Relaxed surfaces of Cu3In2GaSe6 (C2)

Miller indices refer to the conventional cell with roughly a = 8.2 Å, b = 11.6 Å, c = 13.0 Å, beta = 108.3°. A slab's termination, or an adsorbate's site, needn't be the most stable one. Unless it was free, the lattice is the bulk crystal's, which may come from another functional.

A (001) slab (6 Cu, 2 Ga, 4 In and 12 Se atoms), relaxed in r2SCAN with the first 8 atoms held:
24
Lattice="7.0315 0 0 -2.3576 6.6245 0 0 0 24.6629" pbc="T T F"
Se 2.382 5.914 11.103
Cu 0.002 0.015 11.212
In 2.34 3.317 11.221
Se -0.126 2.427 11.286
Se -1.283 5.724 13.17
In 3.513 0.001 13.296
Cu -1.174 3.308 13.296
Se 3.544 2.601 13.422
Se 2.145 5.716 6.844
Se -0.01 2.627 7.284
In 6.545 0.142 7.824
Cu 2.095 3.619 7.822
Cu 1.364 6.508 8.951
Se 3.611 2.385 9.127
Ga -1.167 3.355 9.259
Se -1.015 5.787 9.36
Se 0.095 2.651 15.282
In -0.007 0.046 15.368
Se 2.274 5.655 15.439
Cu 2.538 3.219 15.566
Cu 3.181 0.279 16.824
Ga 5.452 3.473 16.791
Se -1.166 5.744 17.485
Se 3.52 2.455 17.594

A (100) slab (18 Cu, 6 Ga, 12 In and 36 Se atoms), relaxed in r2SCAN:
72
Lattice="11.4908 0 0 0 12.8278 0 0 0 25.6108" pbc="T T F"
Se 1.62 0.674 6.869
Se 4.757 6.76 7.178
Se 6.974 4.978 7.959
Ga 2.431 2.351 8.117
Se 1.555 4.568 8.234
Se 10.036 11.118 8.195
Cu 5.288 8.629 8.273
Se 4.155 10.694 8.301
In 10.723 8.702 8.421
Cu 0.443 12.449 8.56
Cu 3.187 6.426 8.82
In 8.775 6.68 8.812
Cu 8.23 3.341 9.002
Se 9.917 1.864 9.497
Se 4.388 2.216 9.593
Se 1.561 8.138 9.642
In 5.221 12.624 9.613
Se 7.209 8.682 9.671
Cu 6.178 4.184 10.063
In 0 3.885 10.201
Ga 2.789 10.131 10.238
Cu 8.875 10.419 10.15
Se 1.532 12.177 10.703
Se 4.399 5.68 10.774
Se 10.04 5.87 11.038
Se 7.334 12.186 11.023
Cu 2.979 1.224 11.341
Ga 8.676 1.359 11.521
Cu 0.043 7.718 11.485
In 5.736 7.764 11.59
Se 7.253 3.294 12.02
Se 10.028 9.529 12.129
Se 1.464 3.001 12.194
Se 4.191 9.757 12.255
In 2.854 5.133 12.805
Cu 8.619 5.133 12.805
In 0.078 11.547 12.805
Cu 5.78 11.547 12.805
Se 4.191 0.51 13.356
Se 1.464 7.266 13.417
Se 10.028 0.738 13.482
Se 7.253 6.973 13.591
In 5.736 2.502 14.021
Cu 0.043 2.549 14.126
Ga 8.676 8.907 14.09
Cu 2.979 9.043 14.269
Se 10.04 4.397 14.573
Se 7.334 10.909 14.588
Se 4.399 4.586 14.837
Se 1.532 10.918 14.908
Ga 2.789 0.135 15.373
In 0 6.381 15.41
Cu 6.178 6.082 15.548
Cu 8.875 12.675 15.46
Se 7.209 1.585 15.94
Se 1.561 2.129 15.969
Se 4.388 8.051 16.018
In 5.221 10.47 15.998
Se 9.917 8.402 16.114
Cu 8.23 6.925 16.609
In 8.775 3.587 16.799
Cu 3.187 3.841 16.791
Cu 0.443 10.645 17.05
In 10.723 1.564 17.189
Cu 5.288 1.638 17.338
Se 4.155 12.4 17.31
Se 1.555 5.699 17.377
Se 10.036 11.977 17.416
Ga 2.431 7.915 17.494
Se 6.974 5.289 17.652
Se 4.757 3.507 18.433
Se 1.62 9.593 18.742

A (001) slab (6 Cu, 2 Ga, 4 In and 12 Se atoms), relaxed in r2SCAN with the first 8 atoms held:
24
Lattice="7.0315 0 0 -2.3576 6.6245 0 0 0 24.6264" pbc="T T F"
Se 3.572 2.427 11.249
Ga -1.174 3.309 11.334
Cu 3.518 0.009 11.448
Se -1.106 5.752 11.492
Se -0.115 2.406 13.34
In 2.34 3.31 13.381
Se 2.369 5.926 13.422
Cu -2.344 6.615 13.381
Se 3.511 2.73 7.031
Se -1.297 5.787 7.163
In 3.215 0.397 7.858
Cu 5.497 3.548 7.916
Cu 2.508 3.144 9.155
Se 0.067 2.59 9.362
In 4.615 6.583 9.365
Se 2.226 5.601 9.514
Se -1.114 5.643 15.252
Ga 1.115 6.599 15.417
Se 3.63 2.422 15.483
Cu -0.99 3.124 15.523
In 6.73 0.398 16.784
Cu 1.976 3.468 16.779
Se 2.197 5.76 17.392
Se -0.023 2.712 17.667

A (11-2) slab (12 Cu, 4 Ga, 8 In and 24 Se atoms), relaxed in r2SCAN with the first 19 atoms held:
48
Lattice="7.0315 0 0 -0.0197 15.7129 0 0 0 24.1972" pbc="T T F"
Se 2.437 3.595 10.103
Cu 1.167 12.124 10.517
Cu 3.513 1.492 10.626
Cu 5.848 6.811 10.575
Se 1.13 7.161 11.203
Se 5.78 2.015 11.337
Se 3.426 12.514 11.309
Cu 4.672 10.508 11.808
Cu 7.018 0.006 11.862
Cu 2.351 5.199 11.896
Se 6.966 11.052 12.301
Se 2.305 0.41 12.422
Se 4.666 5.692 12.383
Ga 5.848 3.683 13.129
In 1.161 8.903 13.137
Ga 3.491 14.129 13.153
Se 5.77 14.81 13.736
Se 1.102 4.307 13.758
Se 3.6 9.57 13.755
Se 2.28 6.913 7.146
Se 6.933 1.492 7.375
Se 4.516 11.909 7.395
Se 3.464 0.234 8.53
In 3.551 5.233 8.488
Se 6.063 5.495 8.503
Se 1.067 10.736 8.521
Ga 1.107 15.696 8.614
Ga 5.769 10.435 8.661
In 2.175 8.484 9.164
In 4.525 13.701 9.233
In 6.966 3.204 9.297
Se 0.002 14.16 10.035
Se 4.683 8.859 10.057
In 2.258 2.021 14.518
In 4.605 7.233 14.545
In 6.938 12.537 14.481
Se 4.8 2.608 15.068
Se 2.466 13.037 15.079
Se 0.068 7.763 15.24
Cu 6.403 0.672 15.353
Cu 1.708 5.858 15.392
Cu 4.146 11.153 15.378
Cu 4.081 4.545 16.008
Cu 6.468 9.79 16.049
Cu 1.76 14.989 16.004
Se 1.13 1.294 16.728
Se 5.886 11.842 16.74
Se 3.441 6.553 16.757

A (111) slab (12 Cu, 4 Ga, 8 In and 24 Se atoms), relaxed in r2SCAN with the first 19 atoms held:
48
Lattice="7.0315 0 0 0.0215 15.7113 0 0 0 24.1263" pbc="T T F"
Se 4.819 0.473 10.439
Se 0.12 10.814 10.371
Se 2.472 5.742 10.493
Ga 5.868 2.601 11.039
In 1.202 13.093 11.047
Ga 3.531 7.868 11.063
Se 1.116 2.165 11.823
Se 5.817 7.375 11.8
Se 3.641 12.621 11.825
Cu 2.344 4.183 12.338
Cu 0.035 9.379 12.302
Cu 4.713 14.716 12.354
Se 4.663 3.716 12.846
Se 2.35 9 12.882
Se 7.007 14.342 12.985
Cu 5.871 5.692 13.547
Cu 3.531 10.995 13.617
Cu 1.186 0.594 13.679
Se 5.845 10.45 14.085
Se 0.211 7.593 7.409
Se 2.614 2.537 7.462
Se 4.933 12.918 7.462
Cu 0.669 3.372 8.187
Cu 5.326 8.484 8.153
Cu 3.016 13.85 8.153
Cu 0.926 9.332 8.757
Cu 5.592 14.689 8.806
Cu 3.246 4.266 8.863
Se 1.083 14.715 8.969
Se 5.765 4.106 9.121
Se 3.424 9.309 9.091
In 2.358 1.212 9.676
In 0.012 6.37 9.683
In 4.712 11.575 9.655
Se 1.136 5.229 14.127
Se 3.459 0 14.152
In 2.571 7.337 14.949
In 4.824 2.146 14.954
In 0.112 12.614 14.959
Ga 1.551 3.386 15.556
Se 2.529 11.932 15.638
Ga 3.891 13.848 15.563
Se 0.179 1.488 15.713
Se 4.88 6.439 15.66
In 6.326 8.516 15.679
Se 3.471 3.257 16.831
Se 5.808 13.738 16.849
Se 1.439 8.464 16.954
